Relaxed structures: amorphous Ge30In20Te50

A learned potential made each cell by melting and quenching, and DFT then relaxed it at 0 K.

A cell of the glass, with its volume free (Ge30In20Te50), relaxed in r2SCAN+rVV10:
100
Lattice="14.7539 0 0 0 14.7539 0 0 0 14.7539" pbc="T T T"
In 7.959 4.641 0.139
Te 0.816 13.097 0.056
In 0.208 10.155 0.457
In 0.722 1.367 0.675
In 11.957 4.984 0.76
Te 9.236 13 0.91
Te 12.153 10.393 1.221
In 6.755 14.222 1.23
Te 8.097 9.359 1.259
Te 12.524 0.268 1.543
Te 14.677 4.091 1.533
Ge 6.452 7.174 1.476
Ge 10.002 1.211 1.999
Te 3.836 4.458 2.334
Te 4.703 12.663 2.382
Te 7.933 5.321 2.862
Ge 2.459 7.18 2.894
In 12.114 12.594 2.99
Te 12.19 6.588 3.079
Te 6.89 1.604 3.169
Te 1.226 9.906 3.169
Te 1.778 1.02 3.32
In 6.558 10.637 3.293
Ge 10.959 9.074 3.404
Ge 1.318 12.652 3.436
Te 4.979 8.081 3.481
Ge 1.551 3.776 3.782
Te 11.198 2.535 4.127
Te 9.726 12.318 4.446
Ge 10.223 5.296 4.533
In 5.076 14.652 4.544
Te 13.945 13.049 5.094
Ge 14.427 0.989 5.225
In 4.686 5.251 5.349
In 8.878 1.467 5.382
Te 1.714 6.495 5.514
Te 9.107 7.799 5.663
Te 12.589 9.613 5.666
Te 2.833 12.857 5.706
In 6.84 10.574 6.032
In 0.631 9.055 6.125
Te 3.844 1.993 6.174
Ge 7.207 6.149 6.557
Te 12.703 5.213 6.738
Te 4.566 9.082 6.695
Te 6.377 13.312 6.734
Ge 1.717 0.408 6.971
Ge 10.663 12.261 7.004
Ge 8.921 14.129 7.129
Te 8.246 3.644 7.28
In 11.412 7.666 7.36
Ge 1.719 11.202 7.431
Te 12.047 0.704 7.657
In 11.034 3.345 8.04
Te 8.806 10.436 8.108
Ge 5.477 1.189 8.268
Te 0.611 2.885 8.535
Te 4.538 5.363 8.541
Ge 3.568 10.281 8.775
Ge 6.903 6.479 9.045
Te 14.751 8.455 8.984
Te 14.711 12.478 9.006
In 14.565 5.616 9.138
Te 3.431 14.4 9.226
Ge 2.715 8.079 9.628
Ge 4.594 3.052 9.734
Ge 13.716 0.304 9.755
Te 8.161 14.517 9.796
Ge 4.789 12.145 9.915
Ge 7.387 11.841 9.995
Te 10.743 7.859 10.051
Te 6.013 8.482 10.512
Ge 2.247 2.906 10.583
In 8.295 5.094 10.844
Ge 12.359 5.895 10.782
Te 10.829 3.688 10.883
Te 1.849 5.428 11.302
Te 11.915 13.184 11.261
Ge 10.007 0.272 11.751
Te 6.188 3.3 11.838
In 1.14 12.643 11.773
Ge 1.632 0.905 11.939
In 2.286 9.175 12.004
Te 8.536 10.869 12.266
Te 14.324 10.147 12.392
Te 3.8 11.695 12.383
Te 14.024 1.915 12.886
Ge 6.3 7.621 13.044
Te 8.852 6.801 13.137
Ge 8.685 13.406 13.147
Te 6.328 14.499 13.261
Te 12.873 6.639 13.361
Ge 5.554 5.181 13.697
In 13.091 14.041 13.68
In 0.895 5.699 13.968
Ge 6.403 10.127 13.973
Te 3.299 1.639 14.081
Ge 3.266 4.332 14.475
Te 10.255 2.932 14.577
Te 2.401 8.054 14.655

A cell of the glass, with its volume free (Ge30In20Te50), relaxed in r2SCAN+rVV10:
100
Lattice="14.7383 0 0 0 14.7383 0 0 0 14.7383" pbc="T T T"
Te 2.817 1.831 0.438
Te 11.246 2.19 0.414
Te 5.438 13.044 0.499
In 1.31 9.98 0.824
In 8.523 6.879 0.985
Te 13.203 13.777 1.632
Te 2.379 5.779 1.673
Te 4.002 9.552 1.693
Ge 7.491 10.998 1.677
Ge 6.414 3.088 1.826
Te 14.126 3.41 2.204
Te 13.17 7.577 2.152
Ge 11.584 11.659 2.202
In 4.052 0.139 2.325
Ge 5.032 5.487 2.27
Te 9.34 12.99 2.259
Ge 2.073 3.204 2.579
Te 8.696 4.496 2.577
Te 9.222 9.018 2.672
Te 7.091 0.6 2.775
Ge 0.209 9.115 3.395
Te 2.157 12.923 3.504
In 13.108 1.121 3.573
Ge 3.826 10.958 3.888
Ge 12.929 10.632 4.062
Te 6.351 11.715 4.195
Te 5.565 7.343 4.386
In 3.815 1.898 4.72
Te 10.734 1.997 4.783
In 7.494 5.379 5.047
Ge 7.68 9.418 5.095
Te 13.714 4.906 5.457
Te 11.571 8.945 5.545
In 7.256 0.002 5.594
Te 0.4 1.334 5.614
Te 12.637 12.809 5.747
In 14.246 7.821 5.768
Ge 10.053 13.954 5.832
Te 6.528 2.925 6.101
Ge 3.332 9.896 6.112
Ge 3.063 7.367 6.342
Te 3.176 4.233 6.37
In 1.572 13.644 6.493
Ge 12.037 3.233 6.747
Te 0.934 10.881 6.709
Te 9.198 6.567 6.896
Te 4.261 14.542 6.873
Te 8.968 11.44 7.002
In 0.74 4.772 7.645
Ge 11.539 10.89 7.581
Ge 6.754 8.816 7.732
Te 5.105 11.003 7.738
Ge 13.366 1.263 7.752
Ge 10.442 4.603 8.106
Te 10.235 0.368 8.333
Ge 5.007 3.737 8.322
Te 0.793 7.508 8.346
Te 4.703 7.154 8.504
In 7.575 14.124 8.457
Ge 4.077 1.425 9.045
Ge 8.716 3.264 9.373
Te 0.196 2.731 9.506
Te 12.024 6.275 9.532
In 12.385 13.141 9.481
Te 0.97 13.712 9.514
In 1.402 10.861 9.623
In 3.772 9.449 10.025
Ge 7.375 9.897 10.006
Te 6.438 1.371 10.318
Ge 6.957 12.359 10.326
Te 7.616 5.527 10.581
Te 9.899 9.757 10.801
Te 13.655 10.161 10.868
Ge 2.835 0.273 11.023
In 12.862 4.01 11.008
Te 4.4 12.692 11.239
Te 10.466 2.465 11.32
In 9.896 6.994 11.386
Te 3.561 4.035 11.674
Te 5.846 9.07 11.989
Te 12.915 14.626 12.181
Ge 14.135 7.826 12.355
Te 8.316 13.264 12.448
In 6.082 4.469 12.766
In 14.038 12.172 12.832
Te 2.014 8.25 12.878
Ge 5.924 14.572 12.902
Te 14.016 4.728 13.479
In 2.102 5.478 13.544
Ge 9.653 3.788 13.616
In 8.502 10.359 13.594
Ge 4.068 11.252 13.737
Te 10.79 6.692 14.021
Te 7.256 2.216 14.075
Te 1.638 12.584 14.291
Ge 11.184 14.297 14.345
Te 11.85 10.838 14.392
Ge 14.041 2.145 14.539
Te 5.876 6.664 14.682
Ge 13.721 8.882 14.687

A cell of the glass, with its volume free (Ge30In20Te50), relaxed in r2SCAN+rVV10:
100
Lattice="14.5574 0 0 0 14.5574 0 0 0 14.5574" pbc="T T T"
Te 13.782 1.747 0.032
Te 1.234 5.907 0.041
In 1.666 3.118 0.248
Ge 6.109 0.565 0.629
Te 9.565 5.761 0.588
Ge 9.98 0.343 0.663
Ge 13.108 5.501 0.737
Ge 5.349 11.364 0.728
Te 5.423 5.138 1.139
In 1.071 12.178 1.08
In 12.453 8.059 1.428
Te 11.969 13.194 1.799
Te 7.952 13.452 1.882
In 7.388 7.244 2.055
In 7.947 3.713 2.182
In 9.814 11.124 2.513
Te 3.659 12.624 2.491
Ge 14.327 14.202 2.64
Te 14.319 9.945 2.829
Te 2.319 2.67 3.012
Te 3.467 8.238 3.005
Te 10.363 2.147 3.167
Ge 4.636 4.113 3.43
Te 13.324 4.964 3.439
Te 10.43 8.403 3.429
Te 6.92 9.866 3.403
In 13.385 2.07 3.502
Ge 1.438 5.421 3.492
Te 6.042 1.762 3.771
Ge 1.125 8.056 4.329
Ge 4.401 10.387 4.373
Ge 8.351 0.149 4.464
Te 7.802 5.654 4.53
In 4.461 6.38 5.12
In 12.938 11.027 5.187
Te 10.452 12.506 5.211
Te 14.555 13.389 5.186
Ge 11.915 7.389 5.504
Ge 10.497 3.031 5.702
Ge 7.726 8.602 5.673
In 2.986 12.819 5.721
Ge 10.144 5.515 5.821
Te 6.356 13.011 5.804
Te 1.944 5.536 6.185
Te 12.879 2.16 6.43
Te 1.932 9.528 6.499
Ge 5.681 1.633 6.562
In 8.477 11.019 6.667
Te 2.679 1.508 6.939
Te 5.327 8.509 6.884
Te 8.737 1.644 7.077
Te 5.642 4.267 7.391
Ge 14.087 9.954 7.36
Te 10.716 8.823 7.481
In 11.388 14.288 7.741
Te 13.417 5.706 7.811
Ge 3.046 3.924 8.263
Te 9.203 5.669 8.324
In 6.097 13.248 8.628
Ge 12.984 8.148 8.703
Te 3.461 12.248 8.907
Te 14.454 13.964 9.037
Ge 7.628 3.506 9.121
Ge 2.445 0.096 9.292
Ge 6.88 7.488 9.373
Ge 14.472 11.297 9.433
Te 8.462 12.009 9.383
In 11.542 4.593 9.56
Te 6.13 1.078 10.146
Te 1.877 7.412 10.092
Te 11.95 11.502 10.27
Te 11.124 1.876 10.401
Ge 3.12 2.279 10.466
Te 0.473 3.008 10.509
Te 5.343 9.464 10.674
Te 9.268 8.314 10.912
Te 6.224 5.387 11.122
Ge 1.419 9.903 11.055
In 12.201 8.652 11.272
In 8.642 0.898 11.55
Ge 7.717 10.487 11.722
In 13.692 0.737 11.83
In 0.443 5.669 11.822
Ge 3.345 11.412 11.944
Te 12.132 5.746 12.113
Ge 12.326 13.015 12.417
Te 1.479 13.354 12.807
In 8.119 6.555 12.866
Ge 4.56 7.908 12.863
Te 14.378 9.227 13.001
Te 9.735 13.208 12.988
Te 3.802 2.426 13.072
Te 5.609 13.224 13.183
In 11.075 3.14 13.832
Te 7.757 2.294 13.93
Te 6.859 8.765 14.143
Te 3.176 9.944 14.309
Ge 13.111 11.579 14.34
Te 10.956 9.946 14.368
Ge 3.496 14.531 14.377

A cell of the glass, with its volume free (Ge30In20Te50), relaxed in r2SCAN+rVV10:
100
Lattice="14.6579 0 0 0 14.6579 0 0 0 14.6579" pbc="T T T"
In 11.887 3.532 0.072
Te 2.676 8.619 0.11
Te 7.617 10.904 0.101
In 3.792 0.358 0.535
Te 11.601 12.013 0.74
Te 1.207 1.21 0.945
Ge 9.309 3.646 0.913
Te 5.987 6.799 1.045
Ge 12.073 7.994 0.954
Ge 4.154 4.585 1.079
In 9.092 13.252 1.435
Ge 1.615 4.992 1.46
Te 4.44 12.438 1.55
Te 5.928 1.843 1.622
Ge 10.82 9.859 2.062
Ge 8.334 9.461 2.23
Ge 12.805 14.115 2.153
In 2.619 10.366 2.294
Te 0.194 11.471 2.937
Ge 1.645 2.926 2.966
Te 11.19 6.406 2.983
Te 1.109 6.875 3.254
Te 10.466 0.273 3.383
Te 13.621 2.923 3.382
In 6.926 5.774 3.525
Te 8.573 3.488 3.563
Te 7.818 11.809 3.578
Te 4.636 9.146 3.942
Ge 4.727 13.548 4.073
In 13.565 5.601 4.409
Te 11.757 10.078 4.524
Te 2.359 0.062 4.701
Te 4.613 4.599 4.758
Te 7.956 8.048 5.023
In 10.241 12.519 4.96
Ge 0.987 12.554 5.193
Ge 10.627 7.687 5.342
Ge 4.223 11.36 5.359
In 3.28 7.074 5.57
Te 6.694 0.723 5.674
Ge 10.291 4.463 5.726
In 13.566 1.535 5.831
Te 13.333 13.426 6.094
Te 1.054 8.676 6.355
Ge 2.2 11.049 6.845
In 6.006 3.186 6.914
Te 11.035 2.138 6.99
Te 6.232 11.094 7.058
Te 13.349 5.638 7.202
In 7.315 7.116 7.614
Te 9.615 13.29 7.638
Ge 2.066 4.497 7.74
Ge 6.92 13.654 7.672
Te 8.402 4.516 7.774
Ge 11.144 7.131 7.926
Te 0.633 2.164 8.001
Te 12.45 9.477 8.033
Te 4.613 7.468 8.269
Te 3.322 13.834 8.514
Ge 12.815 3.033 9.027
In 10.221 10.877 8.977
Te 4.203 3.231 9.142
Ge 0.344 7.979 9.17
In 4.234 11.118 9.258
Te 0.192 11.746 9.254
Te 8.647 8.63 9.595
Ge 5.954 14.52 9.875
Te 12.741 0.315 10.15
Te 1.164 5.458 10.12
Ge 1.924 9.831 10.137
Te 8.341 1.375 10.181
Ge 4.825 5.647 10.306
Ge 1.893 13.514 10.75
In 11.37 6.656 10.816
Te 6.638 12.073 10.803
Te 7.362 5.26 11.378
In 13.21 10.877 11.44
Te 10.511 11.684 11.654
In 10.6 1.01 11.927
Ge 6.508 2.655 11.857
Ge 3.046 6.485 11.936
Te 13.856 8.151 11.884
Ge 0.047 0.28 12.042
Te 10.804 3.899 12.088
Te 5.412 8.572 12.063
Ge 2.322 11.358 12.052
Te 4.079 0.18 12.426
In 8.206 9.547 12.381
In 0.934 2.772 13.053
Te 3.689 4.056 13.112
Ge 5.749 12.773 13.289
Te 10.141 7.678 13.512
Ge 4.192 10.479 13.495
Te 0.188 12.046 13.56
Te 8.372 14.445 13.648
In 8.19 5.692 14.221
Te 12.448 0.748 14.309
Ge 7.599 2.253 14.254
Te 14.268 5.13 14.297
In 14.455 9.2 14.596

A cell of the glass, with its volume free (Ge30In20Te50), relaxed in r2SCAN+rVV10:
100
Lattice="14.7088 0 0 0 14.7088 0 0 0 14.7088" pbc="T T T"
Ge 7.847 3.492 0.313
Te 3.361 4.235 0.709
Te 2.982 14.498 0.726
Ge 14.314 10.81 0.855
Ge 10.93 13.682 0.896
Te 8.543 12.59 1.125
Te 6.439 1.492 1.363
In 6.728 8.16 1.561
Te 13.827 8.381 1.915
Te 10.552 1.401 1.967
Te 11.87 5.019 2.003
Te 3.589 7.519 2.119
Te 6.924 5.055 2.239
Ge 12.598 12.338 2.194
Ge 13.2 1.912 2.297
Te 1.563 11.549 2.528
Te 14.314 14.3 2.73
Ge 2.565 2.802 2.938
In 9.447 6.046 2.868
Te 9.784 8.953 3.09
Te 0.841 4.873 3.446
Te 6.289 11.058 3.366
In 2.659 9.429 3.928
Ge 12.248 8.415 4.099
Ge 13.54 3.33 4.465
Te 11.222 12.269 4.596
Ge 12.538 5.919 4.65
In 8.362 12.238 4.783
Te 7.347 0.267 4.941
Te 4.429 3.675 4.949
Te 3.499 13.272 4.893
Te 6.187 7.174 5.327
Ge 13.475 10.281 5.314
Ge 4.569 10.817 5.283
Te 0.733 8.168 5.632
Te 10.024 5.666 5.703
In 8.737 8.254 5.661
Te 0.581 1.731 5.971
In 2.319 5.365 6.035
In 13.354 13.851 6.078
Te 11.113 1.389 6.211
In 1.12 12.108 6.385
Ge 5.121 14.662 6.43
Ge 3.752 2.012 7.021
Ge 8.59 1.239 7.085
Te 8.522 10.634 7.217
Ge 7.635 3.617 7.389
Ge 2.109 9.622 7.463
Ge 5.815 10.714 7.516
Ge 1.001 3.708 7.663
Ge 5.699 8.148 7.681
Te 13.464 5.204 7.78
Ge 12.909 10.119 7.871
Te 3.363 7.102 8.255
Ge 5.776 13.184 8.301
In 11.852 2.941 8.442
Te 11.215 8.193 8.708
Te 12.064 12.511 8.718
Te 1.944 13.835 8.679
Te 5.656 2.736 9.038
Te 8.251 14.011 8.955
Te 0.264 9.564 9.428
Te 9.367 3.839 9.483
Te 7.216 7.159 9.57
In 14.223 13.72 10.116
Te 4.232 10.422 10.16
Ge 4.125 13.153 10.229
In 0.927 3.198 10.292
In 13.514 6.889 10.405
Te 13.184 1.689 10.624
In 4.612 5.416 10.705
In 7.914 1.679 10.861
Ge 10.383 8.546 11.217
Te 1.217 5.698 11.531
In 6.458 9.222 11.53
Te 2.707 1.428 11.601
Te 8.893 10.699 11.59
Ge 9.369 6.316 12.025
Ge 2.02 11.52 11.981
Te 11.838 5.204 12.193
Te 12.702 9.19 12.346
Te 5.861 13.906 12.464
Te 6.511 3.674 12.685
Te 14.414 12.844 12.828
Te 11.172 13.936 13.016
Ge 9.318 1.055 13.074
Te 5.389 7.264 13.327
Te 1.483 9.338 13.547
Ge 3.724 12.709 13.607
In 0.916 0.556 13.671
In 4.355 2.042 13.96
In 10.516 10.534 14.313
Ge 10.298 3.003 14.439
Ge 7.57 14.538 14.376
Te 13.864 2.579 14.474
In 12.319 7.02 14.486
Te 9.463 7.542 14.456
Te 5.395 10.933 14.531
Ge 3.788 8.893 14.622
In 0.583 5.394 14.676

A cell of the glass, with its volume free (Ge30In20Te50), relaxed in r2SCAN+rVV10:
100
Lattice="14.6702 0 0 0 14.6702 0 0 0 14.6702" pbc="T T T"
In 5.713 0.725 0.041
Te 13.664 8.879 0.026
Ge 10.667 11.64 -0.001
Ge 7.82 3.926 0.163
Ge 12.449 4.777 0.318
In 0.018 11.575 0.361
Te 5.25 3.57 0.459
Te 1.529 3.849 0.979
Te 2.641 7.874 1.013
Ge 0.079 1.254 1.114
Te 12.138 2.266 1.066
In 8.182 11.665 1.104
Te 3.072 0.08 1.182
Te 10.118 8.318 1.303
Ge 7.617 9.06 1.3
Te 7.862 0.365 1.83
Te 12.246 12.464 1.945
Ge 2.02 12.438 2.123
Te 4.382 11.257 2.267
In 0.822 6.224 2.463
Te 8.824 4.55 2.562
Te 12.627 5.866 2.75
Ge 3.906 8.787 3.15
Ge 6.37 8.363 3.353
Ge 14.329 0.08 3.726
Te 14.191 9.367 3.723
Te 4.709 3.899 3.847
In 7.251 2.348 3.865
In 12.281 3.15 3.939
In 11.45 10.529 4.019
Te 8.669 11.835 4.012
In 6.835 5.931 4.133
Te 10.667 0.616 4.258
Te 0.541 2.588 4.362
Te 1.616 13.162 4.612
Te 1.733 6.283 5.086
Ge 7.009 10.074 5.085
Ge 2.458 8.912 5.205
Te 10.641 8.059 5.277
Ge 13.521 7.291 5.398
Ge 12.746 14.524 5.69
Te 4.953 11.619 5.767
In 9.046 2.55 6.037
Ge 0.326 10.758 6.08
Ge 3.851 3.307 6.323
Te 4.592 0.748 6.387
Te 12.364 12.009 6.401
Te 7.778 5.249 6.698
Ge 1.495 2.638 6.834
Te 11.69 3.653 6.791
In 7.591 13.409 7.039
Te 4.188 7.812 7.067
Te 7.939 9.972 7.627
Ge 11.783 1.014 7.704
Te 13.979 8.582 7.774
Ge 10.325 8.618 7.865
In 2.05 0.292 8.118
In 1.727 7.272 8.415
Te 0.661 4.529 8.539
Te 4.678 4.475 8.549
In 4.227 11.405 8.535
Te 8.364 1.681 8.661
Ge 8.762 6.681 8.718
Te 1.552 12.269 8.712
Ge 6.394 8.004 8.918
In 5.524 1.707 8.962
Te 10.155 13.234 9.364
Te 13.797 0.874 9.474
Ge 10.932 10.572 9.58
Te 5.869 13.423 9.679
In 9.023 4.225 9.909
Ge 12.89 3.814 10.317
Te 3.129 1.414 10.539
Ge 2.527 4.081 10.525
Te 5.02 9.689 10.692
Te 12.339 6.628 10.893
Te 13.174 10.636 11.029
In 12.733 13.395 11.013
Te 2.202 7.816 11.122
Te 9.09 9.353 11.125
Te 6.638 5.107 11.321
In 7.155 11.438 11.426
Ge 8.849 13.515 11.701
Te 10.678 2.978 11.882
Te 7.323 1.126 12.24
Te 0.012 3.042 12.195
In 14.57 7.289 12.517
In 10.778 5.67 13.099
Te 2.288 11.282 13.131
Ge 2.576 13.996 13.141
In 3.85 5.795 13.237
Ge 8.141 5.873 13.332
Te 10.939 13.932 13.282
Te 14.528 14.102 13.502
Ge 11.201 9.4 13.556
Ge 14.642 4.979 13.896
Te 6.042 12.415 13.921
Te 6.476 7.786 13.951
Ge 9.108 1.791 14.249
Ge 4.428 10.243 14.372
